Relaxed structures from a DFT study of cyclo[CH2CH2CH2CHCH] adsorbed on Si-terminated PtSi(011) (axes b < a < c)

They can include metastable forms and reference structures, such as a clean host or a free molecule. Learned potentials proposed many of the starting structures, and made any amorphous part.

A slab (C5H8Pt48Si48), relaxed in rev-vdW-DF2 with the first 48 atoms held:
109
Lattice="13.2958 0 0 -5.9615 11.8844 0 0 0 25" pbc="T T F"
Si 6.135 1.099 6
Si 12.101 1.52 6
Si 1.321 4.07 6
Si 7.286 4.491 6
Si -3.494 7.041 6
Si 2.472 7.462 6
Si 4.988 10.012 6
Si -2.342 10.433 6
Pt 3.877 0.831 6.859
Pt 8.06 2.352 6.859
Pt -0.938 3.802 6.859
Pt 3.245 5.323 6.859
Pt 7.544 6.773 6.859
Pt -1.569 8.294 6.859
Pt 2.729 9.744 6.859
Pt 6.912 11.265 6.859
Pt 10.164 0.376 7.21
Pt 1.167 1.826 7.21
Pt 5.35 3.347 7.21
Pt 9.648 4.797 7.21
Pt 0.535 6.318 7.21
Pt 4.834 7.768 7.21
Pt -4.279 9.289 7.21
Pt 0.019 10.739 7.21
Si 7.906 0.108 8.069
Si 10.422 2.658 8.069
Si 3.091 3.079 8.069
Si 5.607 5.629 8.069
Si -1.723 6.051 8.069
Si 0.793 8.601 8.069
Si 6.758 9.022 8.069
Si -4.021 11.572 8.069
Si 4.608 0.151 9.099
Si 7.124 2.701 9.099
Si -0.206 3.122 9.099
Si 2.31 5.672 9.099
Si 8.275 6.093 9.099
Si -2.505 8.643 9.099
Si 3.461 9.065 9.099
Si 5.977 11.615 9.099
Pt 0.567 0.984 9.958
Pt 4.866 2.433 9.958
Pt 9.049 3.955 9.958
Pt 0.051 5.405 9.958
Pt 4.234 6.926 9.958
Pt 8.533 8.376 9.958
Pt -0.58 9.897 9.958
Pt 3.719 11.347 9.958
Pt 2.126 3.481 10.228
Pt 6.96 0.469 10.259
Pt 11.172 1.961 10.26
Pt 6.357 4.928 10.294
Pt -2.677 6.417 10.266
Pt 1.545 7.906 10.263
Pt 5.811 9.39 10.277
Pt -3.279 10.863 10.26
Si 2.861 1.311 10.98
Si 8.941 1.64 11.128
Si -1.982 4.269 11.115
Si 4.133 4.608 11.139
Si 6.51 7.241 11.132
Si -0.684 7.573 11.125
Si 1.712 10.206 11.111
Si 7.792 10.545 11.163
Si -0.469 1.21 12.308
Si 5.532 1.633 12.29
Si 7.988 4.187 12.311
Si 0.705 4.628 12.271
Si 3.254 7.157 12.296
Si 9.17 7.586 12.307
Si -1.58 10.066 12.264
Si 4.417 10.56 12.303
Pt 1.535 2.417 12.858
Pt 3.588 0.36 12.987
Pt 9.997 5.395 13.032
Pt 0.92 6.912 13.046
Pt 0.402 11.314 13.01
Pt 10.524 0.977 13.07
Pt 5.225 8.391 13.065
Pt -3.935 9.876 13.116
Pt 7.824 1.894 13.214
Pt -1.256 3.401 13.192
Pt 5.655 3.868 13.191
Pt 3.027 4.863 13.219
Pt 7.204 6.339 13.219
Pt -1.802 7.822 13.21
Pt 2.443 9.324 13.191
Pt 6.737 10.863 13.301
Si 3.608 2.59 14.14
Si 1.45 0.29 14.151
Si 9.758 3.155 14.162
Si -1.01 5.678 14.164
Si 4.933 6.112 14.184
Si 7.48 8.644 14.179
Si 0.16 9.063 14.158
Si 2.646 11.609 14.158
H -1.87 11.096 15.702
C 1.915 0.945 15.926
C 3.162 1.929 15.91
H 5.289 1.285 16.124
H 1.027 1.473 16.308
H 2.892 2.84 16.473
C 4.315 1.165 16.625
H -4.123 10.719 16.622
C -2.097 11.585 16.666
C -3.613 11.669 16.853
H -1.594 11.005 17.454
H 4.427 1.554 17.649
H 2.11 0.04 17.9

A slab (C5H8Pt48Si48), relaxed in rev-vdW-DF2 with the first 48 atoms held:
109
Lattice="13.2958 0 0 -5.9615 11.8844 0 0 0 25" pbc="T T F"
Si 6.135 1.099 6
Si 12.101 1.52 6
Si 1.321 4.07 6
Si 7.286 4.491 6
Si -3.494 7.041 6
Si 2.472 7.462 6
Si 4.988 10.012 6
Si -2.342 10.433 6
Pt 3.877 0.831 6.859
Pt 8.06 2.352 6.859
Pt -0.938 3.802 6.859
Pt 3.245 5.323 6.859
Pt 7.544 6.773 6.859
Pt -1.569 8.294 6.859
Pt 2.729 9.744 6.859
Pt 6.912 11.265 6.859
Pt 10.164 0.376 7.21
Pt 1.167 1.826 7.21
Pt 5.35 3.347 7.21
Pt 9.648 4.797 7.21
Pt 0.535 6.318 7.21
Pt 4.834 7.768 7.21
Pt -4.279 9.289 7.21
Pt 0.019 10.739 7.21
Si 7.906 0.108 8.069
Si 10.422 2.658 8.069
Si 3.091 3.079 8.069
Si 5.607 5.629 8.069
Si -1.723 6.051 8.069
Si 0.793 8.601 8.069
Si 6.758 9.022 8.069
Si -4.021 11.572 8.069
Si 4.608 0.151 9.099
Si 7.124 2.701 9.099
Si -0.206 3.122 9.099
Si 2.31 5.672 9.099
Si 8.275 6.093 9.099
Si -2.505 8.643 9.099
Si 3.461 9.065 9.099
Si 5.977 11.615 9.099
Pt 0.567 0.984 9.958
Pt 4.866 2.433 9.958
Pt 9.049 3.955 9.958
Pt 0.051 5.405 9.958
Pt 4.234 6.926 9.958
Pt 8.533 8.376 9.958
Pt -0.58 9.897 9.958
Pt 3.719 11.347 9.958
Pt 11.211 1.977 10.225
Pt 6.938 0.455 10.26
Pt 2.135 3.44 10.265
Pt 6.354 4.944 10.259
Pt -2.687 6.407 10.294
Pt 1.547 7.918 10.277
Pt 5.8 9.38 10.262
Pt -3.266 10.883 10.265
Si 8.94 1.661 10.982
Si 2.836 1.298 11.125
Si -1.973 4.275 11.136
Si 4.117 4.619 11.113
Si 6.513 7.24 11.128
Si -0.687 7.58 11.131
Si 7.799 10.542 11.116
Si 1.691 10.207 11.162
Si -0.417 1.217 12.271
Si 5.469 1.617 12.266
Si 8.035 4.19 12.291
Si 0.702 4.63 12.296
Si 3.221 7.194 12.302
Si 9.217 7.534 12.311
Si -1.571 10.113 12.305
Si 4.387 10.519 12.306
Pt 10.529 0.968 12.844
Pt 7.773 1.882 13
Pt 1.528 2.433 13.049
Pt 5.695 3.943 13.017
Pt -3.9 9.869 13.033
Pt 0.92 6.946 13.064
Pt 5.212 8.357 13.07
Pt 0.39 11.311 13.118
Pt 3.56 0.411 13.209
Pt -1.248 3.398 13.213
Pt 3.002 4.876 13.192
Pt 9.982 5.305 13.187
Pt 7.242 6.357 13.213
Pt -1.802 7.796 13.218
Pt 6.697 10.799 13.195
Pt 2.45 9.405 13.298
Si 9.755 2.906 14.129
Si 2.706 11.813 14.148
Si 1.289 0.157 14.169
Si 3.792 2.718 14.16
Si -0.985 5.663 14.182
Si 4.951 6.085 14.158
Si 7.502 8.65 14.166
Si 0.134 9.074 14.177
C 9.095 0.625 15.901
C 9.44 2.184 15.903
H 5.135 11.632 15.907
H 11.616 2.369 16.163
H 8.591 2.728 16.345
H 8.178 0.489 16.502
C 4.322 11.845 16.623
C 10.707 2.316 16.791
H 4.037 10.891 17.092
H 10.68 3.232 17.399
C 10.753 1.025 17.62
H 11.754 0.82 18.027
H 10.048 1.088 18.466

A slab (C5H8Pt48Si48), relaxed in rev-vdW-DF2 with the first 48 atoms held:
109
Lattice="13.2958 0 0 -5.9615 11.8844 0 0 0 25" pbc="T T F"
Si 6.135 1.099 6
Si 12.101 1.52 6
Si 1.321 4.07 6
Si 7.286 4.491 6
Si -3.494 7.041 6
Si 2.472 7.462 6
Si 4.988 10.012 6
Si -2.342 10.433 6
Pt 3.877 0.831 6.859
Pt 8.06 2.352 6.859
Pt -0.938 3.802 6.859
Pt 3.245 5.323 6.859
Pt 7.544 6.773 6.859
Pt -1.569 8.294 6.859
Pt 2.729 9.744 6.859
Pt 6.912 11.265 6.859
Pt 10.164 0.376 7.21
Pt 1.167 1.826 7.21
Pt 5.35 3.347 7.21
Pt 9.648 4.797 7.21
Pt 0.535 6.318 7.21
Pt 4.834 7.768 7.21
Pt -4.279 9.289 7.21
Pt 0.019 10.739 7.21
Si 7.906 0.108 8.069
Si 10.422 2.658 8.069
Si 3.091 3.079 8.069
Si 5.607 5.629 8.069
Si -1.723 6.051 8.069
Si 0.793 8.601 8.069
Si 6.758 9.022 8.069
Si -4.021 11.572 8.069
Si 4.608 0.151 9.099
Si 7.124 2.701 9.099
Si -0.206 3.122 9.099
Si 2.31 5.672 9.099
Si 8.275 6.093 9.099
Si -2.505 8.643 9.099
Si 3.461 9.065 9.099
Si 5.977 11.615 9.099
Pt 0.567 0.984 9.958
Pt 4.866 2.433 9.958
Pt 9.049 3.955 9.958
Pt 0.051 5.405 9.958
Pt 4.234 6.926 9.958
Pt 8.533 8.376 9.958
Pt -0.58 9.897 9.958
Pt 3.719 11.347 9.958
Pt 11.212 1.977 10.227
Pt 6.938 0.454 10.26
Pt 2.134 3.44 10.265
Pt 6.354 4.944 10.259
Pt -2.687 6.406 10.294
Pt 1.547 7.919 10.278
Pt 5.799 9.38 10.261
Pt -3.266 10.883 10.265
Si 8.941 1.661 10.982
Si 2.835 1.298 11.124
Si -1.975 4.275 11.139
Si 4.116 4.62 11.112
Si 6.512 7.24 11.127
Si -0.687 7.579 11.132
Si 7.8 10.542 11.113
Si 1.69 10.208 11.165
Si -0.419 1.218 12.27
Si 5.468 1.615 12.265
Si 8.034 4.188 12.291
Si 0.698 4.63 12.297
Si 3.218 7.195 12.303
Si 9.217 7.532 12.31
Si -1.57 10.112 12.306
Si 4.385 10.52 12.308
Pt 10.528 0.968 12.848
Pt 7.77 1.88 12.995
Pt 1.525 2.432 13.049
Pt 5.693 3.943 13.015
Pt -3.899 9.867 13.031
Pt 0.918 6.946 13.064
Pt 5.21 8.357 13.072
Pt 0.389 11.309 13.121
Pt 3.56 0.41 13.207
Pt -1.251 3.399 13.219
Pt 2.999 4.876 13.191
Pt 9.979 5.303 13.187
Pt 7.241 6.356 13.211
Pt -1.803 7.794 13.219
Pt 6.696 10.796 13.189
Pt 2.45 9.406 13.303
Si 9.754 2.9 14.137
Si 1.289 0.152 14.162
Si 3.791 2.718 14.158
Si -0.988 5.662 14.187
Si 4.95 6.084 14.156
Si 7.502 8.649 14.165
Si 0.133 9.072 14.177
Si 2.704 11.822 14.155
H 11.959 1.243 15.768
C 9.097 0.634 15.911
C 9.342 2.203 15.91
H 4.812 11.046 15.997
H 8.431 2.727 16.24
H 8.203 0.433 16.527
C 10.363 0.007 16.572
C 11.378 1.151 16.701
H 11.076 3.336 16.715
C 10.518 2.401 16.893
H 12.095 0.992 17.519
H 4.135 11.502 17.568
H 10.128 2.442 17.924

A slab (C5H8Pt48Si48), relaxed in rev-vdW-DF2 with the first 48 atoms held:
109
Lattice="13.2958 0 0 -5.9615 11.8844 0 0 0 25" pbc="T T F"
Si 6.135 1.099 6
Si 12.101 1.52 6
Si 1.321 4.07 6
Si 7.286 4.491 6
Si -3.494 7.041 6
Si 2.472 7.462 6
Si 4.988 10.012 6
Si -2.342 10.433 6
Pt 3.877 0.831 6.859
Pt 8.06 2.352 6.859
Pt -0.938 3.802 6.859
Pt 3.245 5.323 6.859
Pt 7.544 6.773 6.859
Pt -1.569 8.294 6.859
Pt 2.729 9.744 6.859
Pt 6.912 11.265 6.859
Pt 10.164 0.376 7.21
Pt 1.167 1.826 7.21
Pt 5.35 3.347 7.21
Pt 9.648 4.797 7.21
Pt 0.535 6.318 7.21
Pt 4.834 7.768 7.21
Pt -4.279 9.289 7.21
Pt 0.019 10.739 7.21
Si 7.906 0.108 8.069
Si 10.422 2.658 8.069
Si 3.091 3.079 8.069
Si 5.607 5.629 8.069
Si -1.723 6.051 8.069
Si 0.793 8.601 8.069
Si 6.758 9.022 8.069
Si -4.021 11.572 8.069
Si 4.608 0.151 9.099
Si 7.124 2.701 9.099
Si -0.206 3.122 9.099
Si 2.31 5.672 9.099
Si 8.275 6.093 9.099
Si -2.505 8.643 9.099
Si 3.461 9.065 9.099
Si 5.977 11.615 9.099
Pt 0.567 0.984 9.958
Pt 4.866 2.433 9.958
Pt 9.049 3.955 9.958
Pt 0.051 5.405 9.958
Pt 4.234 6.926 9.958
Pt 8.533 8.376 9.958
Pt -0.58 9.897 9.958
Pt 3.719 11.347 9.958
Pt -3.229 10.888 10.229
Pt 6.948 0.469 10.264
Pt 11.167 1.974 10.26
Pt 2.128 3.435 10.294
Pt 6.361 4.947 10.277
Pt -2.683 6.409 10.26
Pt 1.547 7.912 10.266
Pt 5.792 9.368 10.26
Si 7.799 10.572 10.978
Si 2.841 1.303 11.139
Si 8.929 1.649 11.113
Si -1.97 4.27 11.128
Si 4.127 4.609 11.132
Si -0.684 7.571 11.116
Si 1.687 10.212 11.125
Si 6.505 7.236 11.162
Si -0.45 1.219 12.288
Si 5.512 1.659 12.296
Si 8.032 4.225 12.303
Si 0.732 4.563 12.31
Si 3.239 7.142 12.306
Si 9.197 7.552 12.308
Si -1.569 10.134 12.272
Si 4.317 10.531 12.265
Pt -3.917 9.883 12.866
Pt 10.506 0.975 13.016
Pt 0.911 6.899 13.032
Pt 6.621 10.794 12.981
Pt 0.378 11.348 13.049
Pt 5.73 3.975 13.064
Pt 10.022 5.389 13.07
Pt 5.2 8.34 13.115
Pt 3.562 0.43 13.22
Pt 7.813 1.906 13.192
Pt 1.494 2.334 13.187
Pt -1.242 3.387 13.213
Pt 3.008 4.824 13.218
Pt -1.788 7.832 13.193
Pt 2.41 9.325 13.21
Pt 7.259 6.435 13.301
Si 7.512 8.849 14.15
Si -4.694 11.824 14.136
Si 3.824 2.693 14.183
Si 9.763 3.115 14.158
Si -0.984 5.681 14.163
Si 4.943 6.104 14.177
Si 0.139 9.072 14.165
Si 2.644 11.633 14.164
H 12.15 0.13 15.918
C 7.841 9.573 15.918
C -5.107 11.131 15.895
H 5.67 9.395 16.212
H 8.697 9.033 16.353
H -4.182 11.271 16.484
C 7.011 11.808 16.625
C 6.588 9.455 16.826
H -0.03 0.882 17.079
H 6.623 8.547 17.445
C 6.555 10.755 17.641
H 5.561 10.966 18.062
H 7.274 10.701 18.476
